Relaxed crystal structures

Mg7TcBe8Si16P32 (P1), relaxed in r2SCAN:
{"group": "P1", "cell": {"a": 10.661, "b": 10.7, "c": 12.877, "alpha": 114.3, "beta": 114.47, "gamma": 90.04}, "sites": [["Tc", "1a", 0.9915, 0.0011, 0.0013], ["Mg", "1a", -0.0011, -0.0014, 0.4997], ["Mg", "1a", -0.0008, 0.4996, -0.0009], ["Mg", "1a", 0, 0.4992, 0.5002], ["Mg", "1a", 0.4996, 0.0006, 0.0009], ["Mg", "1a", 0.4988, 0.0016, 0.5004], ["Mg", "1a", 0.4977, 0.4999, -0.0007], ["Mg", "1a", 0.5, 0.5005, 0.4993], ["Be", "1a", 0.1285, 0.3778, 0.2525], ["Be", "1a", 0.1245, 0.373, 0.7498], ["Be", "1a", 0.1213, 0.8767, 0.2474], ["Be", "1a", 0.1229, 0.8744, 0.7524], ["Be", "1a", 0.6255, 0.3748, 0.2501], ["Be", "1a", 0.6252, 0.3757, 0.7497], ["Be", "1a", 0.6235, 0.8751, 0.2484], ["Be", "1a", 0.6283, 0.8774, 0.7511], ["Si", "1a", 0.2472, 0.2482, 0.0035], ["Si", "1a", 0.3709, 0.1253, 0.2486], ["Si", "1a", 0.2506, 0.2506, 0.5013], ["Si", "1a", 0.3753, 0.125, 0.7517], ["Si", "1a", 0.2438, 0.7502, -0.0042], ["Si", "1a", 0.374, 0.6265, 0.2493], ["Si", "1a", 0.25, 0.7527, 0.5008], ["Si", "1a", 0.3755, 0.6258, 0.7498], ["Si", "1a", 0.7522, 0.2488, -0.0013], ["Si", "1a", 0.8779, 0.125, 0.2506], ["Si", "1a", 0.7483, 0.247, 0.4986], ["Si", "1a", 0.8741, 0.1227, 0.751], ["Si", "1a", 0.7532, 0.7531, 0.0018], ["Si", "1a", 0.8751, 0.6247, 0.25], ["Si", "1a", 0.7491, 0.7497, 0.4988], ["Si", "1a", 0.8753, 0.6225, 0.747], ["P", "1a", 0.0699, 0.0651, 0.3676], ["P", "1a", 0.1989, 0.4334, 0.1357], ["P", "1a", 0.2975, 0.3021, 0.3673], ["P", "1a", 0.4355, 0.2036, 0.1358], ["P", "1a", 0.0632, 0.0577, 0.8779], ["P", "1a", 0.2001, 0.4317, 0.6356], ["P", "1a", 0.2936, 0.297, 0.8666], ["P", "1a", 0.4357, 0.2041, 0.6365], ["P", "1a", 0.0695, 0.5661, 0.3671], ["P", "1a", 0.1802, 0.9352, 0.1202], ["P", "1a", 0.2955, 0.803, 0.364], ["P", "1a", 0.431, 0.706, 0.1327], ["P", "1a", 0.0672, 0.5624, 0.8632], ["P", "1a", 0.1987, 0.9328, 0.6368], ["P", "1a", 0.2969, 0.8009, 0.8646], ["P", "1a", 0.4375, 0.7045, 0.6349], ["P", "1a", 0.5652, 0.0627, 0.3631], ["P", "1a", 0.7006, 0.4295, 0.1338], ["P", "1a", 0.7978, 0.2996, 0.3654], ["P", "1a", 0.944, 0.2001, 0.1321], ["P", "1a", 0.57, 0.0646, 0.8666], ["P", "1a", 0.6983, 0.4296, 0.6322], ["P", "1a", 0.7967, 0.3004, 0.8642], ["P", "1a", 0.935, 0.2005, 0.6347], ["P", "1a", 0.5677, 0.5652, 0.3642], ["P", "1a", 0.7009, 0.9329, 0.1348], ["P", "1a", 0.7956, 0.8001, 0.3638], ["P", "1a", 0.9359, 0.7026, 0.1346], ["P", "1a", 0.5711, 0.5677, 0.8659], ["P", "1a", 0.6972, 0.9304, 0.6324], ["P", "1a", 0.8103, 0.8071, 0.8698], ["P", "1a", 0.9349, 0.7024, 0.6325]]}

Mg7OsBe8Si16P32 (P1), relaxed in r2SCAN:
{"group": "P1", "cell": {"a": 10.677, "b": 10.691, "c": 12.893, "alpha": 114.44, "beta": 114.72, "gamma": 89.8}, "sites": [["Os", "1a", 0.9936, 0.0015, -0.0034], ["Mg", "1a", -0.0011, -0.0014, 0.4985], ["Mg", "1a", -0.0007, 0.5, -0.0015], ["Mg", "1a", -0.0006, 0.4996, 0.4999], ["Mg", "1a", 0.4997, 0.0003, 0], ["Mg", "1a", 0.4993, 0.0008, 0.4999], ["Mg", "1a", 0.5, 0.5017, 0.0019], ["Mg", "1a", 0.5, 0.5001, 0.4982], ["Be", "1a", 0.127, 0.3746, 0.25], ["Be", "1a", 0.125, 0.3732, 0.749], ["Be", "1a", 0.1208, 0.8765, 0.2464], ["Be", "1a", 0.1244, 0.8743, 0.7507], ["Be", "1a", 0.6262, 0.3743, 0.2504], ["Be", "1a", 0.6255, 0.3755, 0.7501], ["Be", "1a", 0.6232, 0.8757, 0.2489], ["Be", "1a", 0.63, 0.8783, 0.7529], ["Si", "1a", 0.2489, 0.2493, 0.0016], ["Si", "1a", 0.3699, 0.1253, 0.2467], ["Si", "1a", 0.2505, 0.2501, 0.5003], ["Si", "1a", 0.3757, 0.1255, 0.7508], ["Si", "1a", 0.2428, 0.7512, -0.0053], ["Si", "1a", 0.3733, 0.6259, 0.2487], ["Si", "1a", 0.2517, 0.7519, 0.5007], ["Si", "1a", 0.3761, 0.6248, 0.7498], ["Si", "1a", 0.7535, 0.2472, -0.0018], ["Si", "1a", 0.8765, 0.1238, 0.2495], ["Si", "1a", 0.748, 0.2487, 0.4995], ["Si", "1a", 0.8754, 0.1224, 0.7508], ["Si", "1a", 0.7522, 0.7522, 0.0024], ["Si", "1a", 0.8763, 0.6244, 0.2506], ["Si", "1a", 0.7494, 0.7496, 0.4989], ["Si", "1a", 0.8756, 0.6253, 0.749], ["P", "1a", 0.0698, 0.0647, 0.3666], ["P", "1a", 0.1986, 0.4322, 0.1345], ["P", "1a", 0.2973, 0.3019, 0.3665], ["P", "1a", 0.4357, 0.2035, 0.1349], ["P", "1a", 0.0685, 0.0592, 0.8754], ["P", "1a", 0.1999, 0.4315, 0.6345], ["P", "1a", 0.296, 0.2995, 0.8665], ["P", "1a", 0.4362, 0.2036, 0.6356], ["P", "1a", 0.0705, 0.5648, 0.367], ["P", "1a", 0.1765, 0.9357, 0.1188], ["P", "1a", 0.2957, 0.8023, 0.3637], ["P", "1a", 0.4298, 0.7077, 0.1334], ["P", "1a", 0.0674, 0.5625, 0.8629], ["P", "1a", 0.1995, 0.9325, 0.6354], ["P", "1a", 0.2972, 0.8006, 0.8639], ["P", "1a", 0.4393, 0.7042, 0.6361], ["P", "1a", 0.5646, 0.0636, 0.3633], ["P", "1a", 0.7032, 0.4282, 0.1347], ["P", "1a", 0.7978, 0.2995, 0.3661], ["P", "1a", 0.9438, 0.1928, 0.1298], ["P", "1a", 0.57, 0.0646, 0.8663], ["P", "1a", 0.6986, 0.4318, 0.6341], ["P", "1a", 0.7978, 0.2996, 0.8644], ["P", "1a", 0.935, 0.2004, 0.6344], ["P", "1a", 0.5679, 0.5649, 0.3636], ["P", "1a", 0.6998, 0.9323, 0.1349], ["P", "1a", 0.7956, 0.7997, 0.3639], ["P", "1a", 0.9359, 0.7022, 0.135], ["P", "1a", 0.5709, 0.5663, 0.8667], ["P", "1a", 0.6982, 0.9305, 0.6332], ["P", "1a", 0.8128, 0.8106, 0.8769], ["P", "1a", 0.9352, 0.7031, 0.6335]]}

Mg7OsBe8Si16P32 (P1), relaxed in r2SCANh:
{"group": "P1", "cell": {"a": 10.667, "b": 10.681, "c": 12.87, "alpha": 114.46, "beta": 114.75, "gamma": 89.8}, "sites": [["Os", "1a", 0.993, 0.0015, -0.0036], ["Mg", "1a", -0.0013, -0.0013, 0.4985], ["Mg", "1a", -0.0009, 0.5001, -0.0014], ["Mg", "1a", -0.0008, 0.4997, 0.4999], ["Mg", "1a", 0.4994, 0.0003, -0.0001], ["Mg", "1a", 0.4992, 0.0008, 0.5], ["Mg", "1a", 0.4996, 0.5018, 0.0019], ["Mg", "1a", 0.4996, 0.5002, 0.4982], ["Be", "1a", 0.1265, 0.3747, 0.25], ["Be", "1a", 0.1247, 0.3732, 0.7489], ["Be", "1a", 0.1207, 0.8766, 0.2462], ["Be", "1a", 0.1244, 0.8745, 0.7507], ["Be", "1a", 0.626, 0.3744, 0.2504], ["Be", "1a", 0.6253, 0.3755, 0.7501], ["Be", "1a", 0.6229, 0.8758, 0.2489], ["Be", "1a", 0.6299, 0.8782, 0.753], ["Si", "1a", 0.2488, 0.2493, 0.0014], ["Si", "1a", 0.3694, 0.1253, 0.2465], ["Si", "1a", 0.2502, 0.2501, 0.5002], ["Si", "1a", 0.3756, 0.1255, 0.7508], ["Si", "1a", 0.2427, 0.7513, -0.0052], ["Si", "1a", 0.3731, 0.6259, 0.2487], ["Si", "1a", 0.2514, 0.7519, 0.5006], ["Si", "1a", 0.3758, 0.6248, 0.7496], ["Si", "1a", 0.7532, 0.2474, -0.0014], ["Si", "1a", 0.8761, 0.1238, 0.2494], ["Si", "1a", 0.7477, 0.2487, 0.4995], ["Si", "1a", 0.8754, 0.1225, 0.751], ["Si", "1a", 0.7517, 0.7521, 0.0023], ["Si", "1a", 0.8759, 0.6246, 0.2506], ["Si", "1a", 0.7492, 0.7497, 0.499], ["Si", "1a", 0.8754, 0.6251, 0.749], ["P", "1a", 0.0694, 0.0648, 0.3665], ["P", "1a", 0.1986, 0.4322, 0.1345], ["P", "1a", 0.2971, 0.3018, 0.3665], ["P", "1a", 0.4353, 0.2035, 0.1348], ["P", "1a", 0.0686, 0.0596, 0.8754], ["P", "1a", 0.1998, 0.4315, 0.6344], ["P", "1a", 0.296, 0.2994, 0.8664], ["P", "1a", 0.4357, 0.2035, 0.6355], ["P", "1a", 0.0702, 0.5652, 0.3671], ["P", "1a", 0.1765, 0.9358, 0.1185], ["P", "1a", 0.2956, 0.8022, 0.3637], ["P", "1a", 0.4293, 0.7076, 0.1334], ["P", "1a", 0.0673, 0.5627, 0.863], ["P", "1a", 0.1995, 0.9326, 0.6352], ["P", "1a", 0.297, 0.8004, 0.8639], ["P", "1a", 0.4389, 0.7042, 0.636], ["P", "1a", 0.5641, 0.0638, 0.3633], ["P", "1a", 0.7029, 0.4286, 0.1346], ["P", "1a", 0.7977, 0.2994, 0.3661], ["P", "1a", 0.9431, 0.1932, 0.1301], ["P", "1a", 0.5698, 0.0649, 0.8664], ["P", "1a", 0.6985, 0.4319, 0.634], ["P", "1a", 0.7978, 0.2995, 0.8647], ["P", "1a", 0.9345, 0.2004, 0.6344], ["P", "1a", 0.5677, 0.5652, 0.3637], ["P", "1a", 0.6996, 0.9323, 0.1348], ["P", "1a", 0.7955, 0.7997, 0.364], ["P", "1a", 0.9354, 0.7022, 0.135], ["P", "1a", 0.5704, 0.5663, 0.8667], ["P", "1a", 0.6983, 0.9307, 0.6334], ["P", "1a", 0.8124, 0.8099, 0.8768], ["P", "1a", 0.9349, 0.7031, 0.6336]]}

Mg7NbBe8Si16P32 (I-4), relaxed in r2SCAN:
{"group": "I-4", "cell": {"a": 10.737, "c": 20.834}, "sites": [["Mg", "2a", 0, 0, 0], ["Mg", "4f", 0, 0.5, 0.0002], ["Mg", "8g", 0.2496, 0.2496, 0.2501], ["Nb", "2b", 0, 0, 0.5], ["Be", "8g", 0.0003, 0.7502, 0.1252], ["Be", "8g", 0.0023, 0.2505, 0.6249], ["Si", "2c", 0, 0.5, 0.25], ["Si", "2d", 0, 0.5, 0.75], ["Si", "4e", 0, 0, 0.2501], ["Si", "8g", 0.0004, 0.25, 0.8749], ["Si", "8g", 0.0017, 0.7496, 0.3746], ["Si", "8g", 0.249, 0.2494, 0.0008], ["P", "8g", 0.1143, 0.1175, 0.1829], ["P", "8g", 0.1143, 0.1184, 0.6831], ["P", "8g", 0.1139, 0.6186, 0.6826], ["P", "8g", 0.1147, 0.6176, 0.1829], ["P", "8g", 0.1298, 0.8665, 0.5659], ["P", "8g", 0.1313, 0.3638, 0.0675], ["P", "8g", 0.1325, 0.864, 0.0674], ["P", "8g", 0.1326, 0.3652, 0.5672]]}

Mg8AuBe7Si16P32 (I-4), relaxed in r2SCAN:
{"group": "I-4", "cell": {"a": 10.817, "c": 20.733}, "sites": [["Mg", "8g", 0.0012, 0.2497, 0.3747], ["Mg", "8g", 0.0021, 0.25, 0.8756], ["Au", "2a", 0, 0, 0], ["Be", "2b", 0, 0, 0.5], ["Be", "4f", 0, 0.5, 0.5006], ["Be", "8g", 0.2494, 0.7501, 0.2498], ["Si", "2c", 0, 0.5, 0.25], ["Si", "2d", 0, 0.5, 0.75], ["Si", "4e", 0, 0, 0.249], ["Si", "8g", 0.0006, 0.2493, 0.6258], ["Si", "8g", 0.001, 0.2541, 0.1248], ["Si", "8g", 0.2429, 0.756, 0.5], ["P", "8g", 0.1106, 0.1283, 0.5586], ["P", "8g", 0.113, 0.6343, 0.5584], ["P", "8g", 0.1152, 0.6316, 0.057], ["P", "8g", 0.1158, 0.8636, 0.1909], ["P", "8g", 0.1169, 0.8643, 0.693], ["P", "8g", 0.1183, 0.3647, 0.6922], ["P", "8g", 0.118, 0.3663, 0.1925], ["P", "8g", 0.1264, 0.1452, 0.0601]]}

LiMg6RhBe8Si16P32 (P1), relaxed in r2SCAN:
{"group": "P1", "cell": {"a": 10.668, "b": 10.685, "c": 12.862, "alpha": 114.47, "beta": 114.8, "gamma": 89.85}, "sites": [["Rh", "1a", 0.995, 0.0016, -0.0027], ["Mg", "1a", -0.0012, -0.0018, 0.4983], ["Mg", "1a", -0.0003, 0.5002, -0.0007], ["Mg", "1a", 0.0006, 0.5, 0.5006], ["Mg", "1a", 0.4996, -0.0001, -0.0003], ["Mg", "1a", 0.4996, 0.001, 0.5007], ["Li", "1a", 0.4998, 0.5027, 0.0017], ["Mg", "1a", 0.4995, 0.5004, 0.4977], ["Be", "1a", 0.1269, 0.3747, 0.2493], ["Be", "1a", 0.1279, 0.3717, 0.7498], ["Be", "1a", 0.1193, 0.8752, 0.2458], ["Be", "1a", 0.1257, 0.8739, 0.7511], ["Be", "1a", 0.6269, 0.376, 0.2489], ["Be", "1a", 0.6247, 0.3776, 0.7519], ["Be", "1a", 0.6214, 0.8732, 0.2478], ["Be", "1a", 0.6311, 0.8798, 0.7544], ["Si", "1a", 0.2523, 0.2527, 0.0015], ["Si", "1a", 0.3693, 0.1261, 0.2452], ["Si", "1a", 0.251, 0.2499, 0.5006], ["Si", "1a", 0.3749, 0.1282, 0.7528], ["Si", "1a", 0.2461, 0.7469, -0.0066], ["Si", "1a", 0.3742, 0.6267, 0.2468], ["Si", "1a", 0.2517, 0.7519, 0.5007], ["Si", "1a", 0.3794, 0.6236, 0.7515], ["Si", "1a", 0.75, 0.2503, -0.0012], ["Si", "1a", 0.8756, 0.123, 0.2492], ["Si", "1a", 0.7477, 0.249, 0.4994], ["Si", "1a", 0.8752, 0.1233, 0.7523], ["Si", "1a", 0.75, 0.7493, 0.0031], ["Si", "1a", 0.8729, 0.6214, 0.2489], ["Si", "1a", 0.7494, 0.7495, 0.4989], ["Si", "1a", 0.8775, 0.6246, 0.7501], ["P", "1a", 0.0697, 0.0643, 0.3658], ["P", "1a", 0.1996, 0.4325, 0.1347], ["P", "1a", 0.2965, 0.3011, 0.3656], ["P", "1a", 0.4367, 0.204, 0.1346], ["P", "1a", 0.0719, 0.0622, 0.8763], ["P", "1a", 0.2007, 0.4313, 0.6346], ["P", "1a", 0.3019, 0.3057, 0.8702], ["P", "1a", 0.4365, 0.2036, 0.6361], ["P", "1a", 0.07, 0.5642, 0.3664], ["P", "1a", 0.1785, 0.9305, 0.1161], ["P", "1a", 0.2959, 0.8024, 0.3632], ["P", "1a", 0.4319, 0.7032, 0.1302], ["P", "1a", 0.0684, 0.5603, 0.8626], ["P", "1a", 0.1995, 0.9328, 0.6357], ["P", "1a", 0.2979, 0.7993, 0.8632], ["P", "1a", 0.4403, 0.7044, 0.6367], ["P", "1a", 0.563, 0.063, 0.3624], ["P", "1a", 0.6961, 0.4302, 0.1305], ["P", "1a", 0.7981, 0.2999, 0.3657], ["P", "1a", 0.9393, 0.1946, 0.1289], ["P", "1a", 0.5695, 0.065, 0.8662], ["P", "1a", 0.6984, 0.4328, 0.6347], ["P", "1a", 0.7976, 0.3003, 0.8652], ["P", "1a", 0.9349, 0.2, 0.6348], ["P", "1a", 0.5677, 0.565, 0.3634], ["P", "1a", 0.6991, 0.9316, 0.1351], ["P", "1a", 0.7957, 0.7995, 0.364], ["P", "1a", 0.9355, 0.7014, 0.1357], ["P", "1a", 0.57, 0.5643, 0.8705], ["P", "1a", 0.6992, 0.9305, 0.6344], ["P", "1a", 0.8134, 0.8091, 0.8793], ["P", "1a", 0.9356, 0.7034, 0.6345]]}

LiMg6RhBe8Si16P32 (P1), no spin, relaxed in r2SCAN:
{"group": "P1", "cell": {"a": 10.585, "b": 10.707, "c": 12.82, "alpha": 114.04, "beta": 114.41, "gamma": 90.04}, "sites": [["Rh", "1a", 0.9783, -0.0002, 0.0014], ["Mg", "1a", -0.0014, -0.0032, 0.4993], ["Mg", "1a", -0.0011, 0.4995, -0.0011], ["Mg", "1a", 0.0002, 0.4981, 0.5], ["Mg", "1a", 0.4989, 0.0003, 0.0008], ["Mg", "1a", 0.4983, 0.0024, 0.5009], ["Li", "1a", 0.4956, 0.4999, -0.0002], ["Mg", "1a", 0.4988, 0.5009, 0.498], ["Be", "1a", 0.1316, 0.3875, 0.258], ["Be", "1a", 0.128, 0.3703, 0.7511], ["Be", "1a", 0.1188, 0.8769, 0.246], ["Be", "1a", 0.123, 0.8746, 0.7557], ["Be", "1a", 0.6268, 0.3763, 0.249], ["Be", "1a", 0.624, 0.3774, 0.7513], ["Be", "1a", 0.6211, 0.873, 0.2442], ["Be", "1a", 0.6311, 0.8769, 0.7522], ["Si", "1a", 0.2474, 0.2511, 0.0057], ["Si", "1a", 0.3672, 0.1253, 0.2452], ["Si", "1a", 0.2519, 0.2506, 0.5027], ["Si", "1a", 0.3767, 0.1277, 0.7563], ["Si", "1a", 0.2423, 0.7479, -0.0065], ["Si", "1a", 0.3753, 0.6293, 0.2475], ["Si", "1a", 0.2507, 0.756, 0.5032], ["Si", "1a", 0.3784, 0.6241, 0.7514], ["Si", "1a", 0.7538, 0.2515, 0.001], ["Si", "1a", 0.8813, 0.1251, 0.2488], ["Si", "1a", 0.7466, 0.2425, 0.496], ["Si", "1a", 0.8726, 0.1219, 0.7531], ["Si", "1a", 0.7527, 0.7497, -0.0004], ["Si", "1a", 0.8722, 0.6225, 0.2479], ["Si", "1a", 0.7491, 0.7494, 0.4976], ["Si", "1a", 0.8744, 0.6134, 0.7414], ["P", "1a", 0.0714, 0.0651, 0.3683], ["P", "1a", 0.2004, 0.4368, 0.1378], ["P", "1a", 0.2971, 0.3015, 0.367], ["P", "1a", 0.4365, 0.2046, 0.1359], ["P", "1a", 0.0639, 0.0592, 0.8857], ["P", "1a", 0.2007, 0.4311, 0.6361], ["P", "1a", 0.297, 0.2999, 0.8711], ["P", "1a", 0.4372, 0.2043, 0.6386], ["P", "1a", 0.0703, 0.5706, 0.37], ["P", "1a", 0.1729, 0.934, 0.113], ["P", "1a", 0.2956, 0.8044, 0.3635], ["P", "1a", 0.4309, 0.704, 0.1281], ["P", "1a", 0.0679, 0.5585, 0.8613], ["P", "1a", 0.1998, 0.9353, 0.6404], ["P", "1a", 0.2975, 0.7997, 0.864], ["P", "1a", 0.4391, 0.7048, 0.6359], ["P", "1a", 0.5615, 0.0591, 0.3591], ["P", "1a", 0.6962, 0.4303, 0.1301], ["P", "1a", 0.7987, 0.2977, 0.3638], ["P", "1a", 0.9542, 0.2097, 0.1365], ["P", "1a", 0.5737, 0.0647, 0.8686], ["P", "1a", 0.6957, 0.4251, 0.6285], ["P", "1a", 0.7967, 0.3008, 0.8644], ["P", "1a", 0.9359, 0.198, 0.6357], ["P", "1a", 0.5679, 0.5658, 0.3634], ["P", "1a", 0.7037, 0.9333, 0.1325], ["P", "1a", 0.7945, 0.7999, 0.3618], ["P", "1a", 0.9367, 0.7021, 0.1345], ["P", "1a", 0.5709, 0.5659, 0.8702], ["P", "1a", 0.6971, 0.9295, 0.6322], ["P", "1a", 0.8136, 0.7965, 0.8644], ["P", "1a", 0.9357, 0.702, 0.6323]]}

Mg8AgBe7Si16P32 (I-4), relaxed in r2SCAN:
{"group": "I-4", "cell": {"a": 10.824, "c": 20.737}, "sites": [["Mg", "8g", 0.0011, 0.2495, 0.3748], ["Mg", "8g", 0.0022, 0.2503, 0.8754], ["Ag", "2a", 0, 0, 0], ["Be", "2b", 0, 0, 0.5], ["Be", "4f", 0, 0.5, 0.5006], ["Be", "8g", 0.2493, 0.75, 0.2498], ["Si", "2c", 0, 0.5, 0.25], ["Si", "2d", 0, 0.5, 0.75], ["Si", "4e", 0, 0, 0.249], ["Si", "8g", 0.0004, 0.2492, 0.6257], ["Si", "8g", 0.0013, 0.2547, 0.125], ["Si", "8g", 0.2429, 0.7563, 0.4998], ["P", "8g", 0.1102, 0.128, 0.5585], ["P", "8g", 0.1132, 0.6344, 0.5583], ["P", "8g", 0.1152, 0.6316, 0.057], ["P", "8g", 0.1156, 0.8635, 0.1909], ["P", "8g", 0.1169, 0.8643, 0.693], ["P", "8g", 0.118, 0.3646, 0.6922], ["P", "8g", 0.1181, 0.3668, 0.1926], ["P", "8g", 0.1277, 0.1466, 0.0612]]}

Mg7RuBe8Si16P32 (P1), relaxed in r2SCAN:
{"group": "P1", "cell": {"a": 10.682, "b": 10.699, "c": 12.886, "alpha": 114.46, "beta": 114.79, "gamma": 89.81}, "sites": [["Ru", "1a", 0.9935, 0.002, -0.0034], ["Mg", "1a", -0.0011, -0.001, 0.4987], ["Mg", "1a", -0.0006, 0.5002, -0.0011], ["Mg", "1a", -0.0007, 0.4998, 0.5], ["Mg", "1a", 0.4996, 0.0003, 0], ["Mg", "1a", 0.4997, 0.0008, 0.5002], ["Mg", "1a", 0.4997, 0.5023, 0.0018], ["Mg", "1a", 0.4997, 0.5002, 0.4983], ["Be", "1a", 0.1263, 0.3744, 0.2498], ["Be", "1a", 0.1248, 0.3729, 0.7486], ["Be", "1a", 0.1204, 0.8765, 0.2458], ["Be", "1a", 0.1247, 0.8748, 0.7511], ["Be", "1a", 0.6262, 0.3748, 0.2506], ["Be", "1a", 0.6257, 0.3754, 0.7503], ["Be", "1a", 0.6232, 0.8759, 0.2491], ["Be", "1a", 0.6312, 0.8784, 0.754], ["Si", "1a", 0.2492, 0.2496, 0.0013], ["Si", "1a", 0.3689, 0.125, 0.2457], ["Si", "1a", 0.2504, 0.25, 0.5001], ["Si", "1a", 0.3758, 0.1255, 0.7508], ["Si", "1a", 0.2429, 0.7509, -0.0055], ["Si", "1a", 0.3733, 0.626, 0.2488], ["Si", "1a", 0.2516, 0.7522, 0.5007], ["Si", "1a", 0.376, 0.6248, 0.7495], ["Si", "1a", 0.7534, 0.2478, -0.0008], ["Si", "1a", 0.8762, 0.1241, 0.2493], ["Si", "1a", 0.7475, 0.2488, 0.4994], ["Si", "1a", 0.8762, 0.1228, 0.7519], ["Si", "1a", 0.7521, 0.752, 0.0024], ["Si", "1a", 0.876, 0.6246, 0.2509], ["Si", "1a", 0.7496, 0.75, 0.4995], ["Si", "1a", 0.8757, 0.6252, 0.7498], ["P", "1a", 0.0695, 0.0647, 0.3663], ["P", "1a", 0.1988, 0.4321, 0.1346], ["P", "1a", 0.2971, 0.3017, 0.3662], ["P", "1a", 0.4358, 0.2037, 0.1348], ["P", "1a", 0.0697, 0.0602, 0.8753], ["P", "1a", 0.2, 0.4314, 0.6342], ["P", "1a", 0.2963, 0.2998, 0.8663], ["P", "1a", 0.4361, 0.2035, 0.6355], ["P", "1a", 0.0706, 0.565, 0.3672], ["P", "1a", 0.1762, 0.9346, 0.1176], ["P", "1a", 0.2956, 0.8026, 0.3637], ["P", "1a", 0.4298, 0.7078, 0.1336], ["P", "1a", 0.0677, 0.562, 0.863], ["P", "1a", 0.1995, 0.9325, 0.6354], ["P", "1a", 0.2973, 0.8003, 0.8638], ["P", "1a", 0.4395, 0.7046, 0.6362], ["P", "1a", 0.5637, 0.0635, 0.3629], ["P", "1a", 0.7024, 0.429, 0.1347], ["P", "1a", 0.7977, 0.2995, 0.3662], ["P", "1a", 0.9424, 0.1941, 0.1305], ["P", "1a", 0.5702, 0.0649, 0.8666], ["P", "1a", 0.6985, 0.4319, 0.6342], ["P", "1a", 0.798, 0.2998, 0.8651], ["P", "1a", 0.9344, 0.2004, 0.6344], ["P", "1a", 0.568, 0.5653, 0.364], ["P", "1a", 0.6997, 0.9322, 0.1349], ["P", "1a", 0.7957, 0.8, 0.3644], ["P", "1a", 0.9357, 0.7021, 0.1353], ["P", "1a", 0.5708, 0.5662, 0.8666], ["P", "1a", 0.6989, 0.931, 0.6341], ["P", "1a", 0.8132, 0.8098, 0.8775], ["P", "1a", 0.9353, 0.7031, 0.6342]]}

Mg7RuBe8Si16P32 (P1), relaxed in HSEsol:
{"group": "P1", "cell": {"a": 10.527, "b": 10.649, "c": 12.759, "alpha": 114.02, "beta": 114.4, "gamma": 90.05}, "sites": [["Ru", "1a", 0.9754, 0.0004, 0.002], ["Mg", "1a", -0.001, -0.0026, 0.4999], ["Mg", "1a", -0.0015, 0.4991, -0.0012], ["Mg", "1a", -0.0009, 0.4979, 0.5], ["Mg", "1a", 0.499, 0.0005, 0.0015], ["Mg", "1a", 0.4988, 0.002, 0.5007], ["Mg", "1a", 0.4953, 0.4996, -0.0002], ["Mg", "1a", 0.4986, 0.5001, 0.4983], ["Be", "1a", 0.132, 0.3878, 0.2592], ["Be", "1a", 0.1253, 0.3704, 0.7497], ["Be", "1a", 0.1208, 0.8778, 0.2452], ["Be", "1a", 0.1224, 0.8769, 0.7567], ["Be", "1a", 0.6259, 0.3747, 0.2506], ["Be", "1a", 0.6255, 0.3751, 0.75], ["Be", "1a", 0.6234, 0.8751, 0.2458], ["Be", "1a", 0.632, 0.8752, 0.7525], ["Si", "1a", 0.2431, 0.2464, 0.0046], ["Si", "1a", 0.3655, 0.1229, 0.2447], ["Si", "1a", 0.2514, 0.2501, 0.5021], ["Si", "1a", 0.378, 0.125, 0.7545], ["Si", "1a", 0.2393, 0.7515, -0.0054], ["Si", "1a", 0.3746, 0.6283, 0.2498], ["Si", "1a", 0.2509, 0.7564, 0.5035], ["Si", "1a", 0.3752, 0.6248, 0.7494], ["Si", "1a", 0.7567, 0.2493, 0.0016], ["Si", "1a", 0.8821, 0.1263, 0.2496], ["Si", "1a", 0.7464, 0.2416, 0.4961], ["Si", "1a", 0.8752, 0.1204, 0.7539], ["Si", "1a", 0.7548, 0.7517, -0.0007], ["Si", "1a", 0.875, 0.6253, 0.2502], ["Si", "1a", 0.7494, 0.7495, 0.4988], ["Si", "1a", 0.8738, 0.6135, 0.7414], ["P", "1a", 0.0716, 0.0643, 0.3683], ["P", "1a", 0.1997, 0.4355, 0.1378], ["P", "1a", 0.2967, 0.3012, 0.3667], ["P", "1a", 0.4356, 0.2045, 0.1363], ["P", "1a", 0.0606, 0.0546, 0.8858], ["P", "1a", 0.2002, 0.4304, 0.6361], ["P", "1a", 0.292, 0.2943, 0.8676], ["P", "1a", 0.4376, 0.2047, 0.6385], ["P", "1a", 0.0711, 0.5709, 0.371], ["P", "1a", 0.1694, 0.9367, 0.1127], ["P", "1a", 0.2949, 0.8043, 0.3635], ["P", "1a", 0.4294, 0.7088, 0.1321], ["P", "1a", 0.068, 0.5589, 0.8616], ["P", "1a", 0.2001, 0.9349, 0.6408], ["P", "1a", 0.2967, 0.8002, 0.8642], ["P", "1a", 0.4391, 0.7054, 0.6358], ["P", "1a", 0.5618, 0.0587, 0.3588], ["P", "1a", 0.7015, 0.4291, 0.1345], ["P", "1a", 0.7978, 0.297, 0.3641], ["P", "1a", 0.9563, 0.2099, 0.1385], ["P", "1a", 0.5747, 0.0638, 0.8689], ["P", "1a", 0.6958, 0.4239, 0.6285], ["P", "1a", 0.7968, 0.2995, 0.864], ["P", "1a", 0.9357, 0.1983, 0.6361], ["P", "1a", 0.5684, 0.5652, 0.3637], ["P", "1a", 0.7046, 0.9335, 0.1332], ["P", "1a", 0.7942, 0.8002, 0.3624], ["P", "1a", 0.9375, 0.703, 0.1349], ["P", "1a", 0.5718, 0.5668, 0.8659], ["P", "1a", 0.6969, 0.9293, 0.6325], ["P", "1a", 0.8137, 0.7975, 0.8634], ["P", "1a", 0.9364, 0.7026, 0.633]]}

Mg7WBe8Si16P32 (I-4), relaxed in r2SCAN:
{"group": "I-4", "cell": {"a": 10.7, "c": 20.911}, "sites": [["Mg", "2a", 0, 0, 0], ["Mg", "4f", 0, 0.5, 0.0004], ["Mg", "8g", 0.2492, 0.2493, 0.2497], ["W", "2b", 0, 0, 0.5], ["Be", "8g", 0.0008, 0.75, 0.1251], ["Be", "8g", 0.0027, 0.2488, 0.6246], ["Si", "2c", 0, 0.5, 0.25], ["Si", "2d", 0, 0.5, 0.75], ["Si", "4e", 0, 0, 0.2497], ["Si", "8g", 0.0011, 0.2506, 0.8751], ["Si", "8g", 0.0009, 0.7499, 0.3743], ["Si", "8g", 0.2484, 0.7503, 0.4983], ["P", "8g", 0.1135, 0.6199, 0.6825], ["P", "8g", 0.1142, 0.1172, 0.1823], ["P", "8g", 0.1144, 0.1184, 0.6835], ["P", "8g", 0.1147, 0.6182, 0.1831], ["P", "8g", 0.1249, 0.8713, 0.5631], ["P", "8g", 0.1311, 0.3644, 0.068], ["P", "8g", 0.1319, 0.365, 0.5674], ["P", "8g", 0.1342, 0.8623, 0.0669]]}
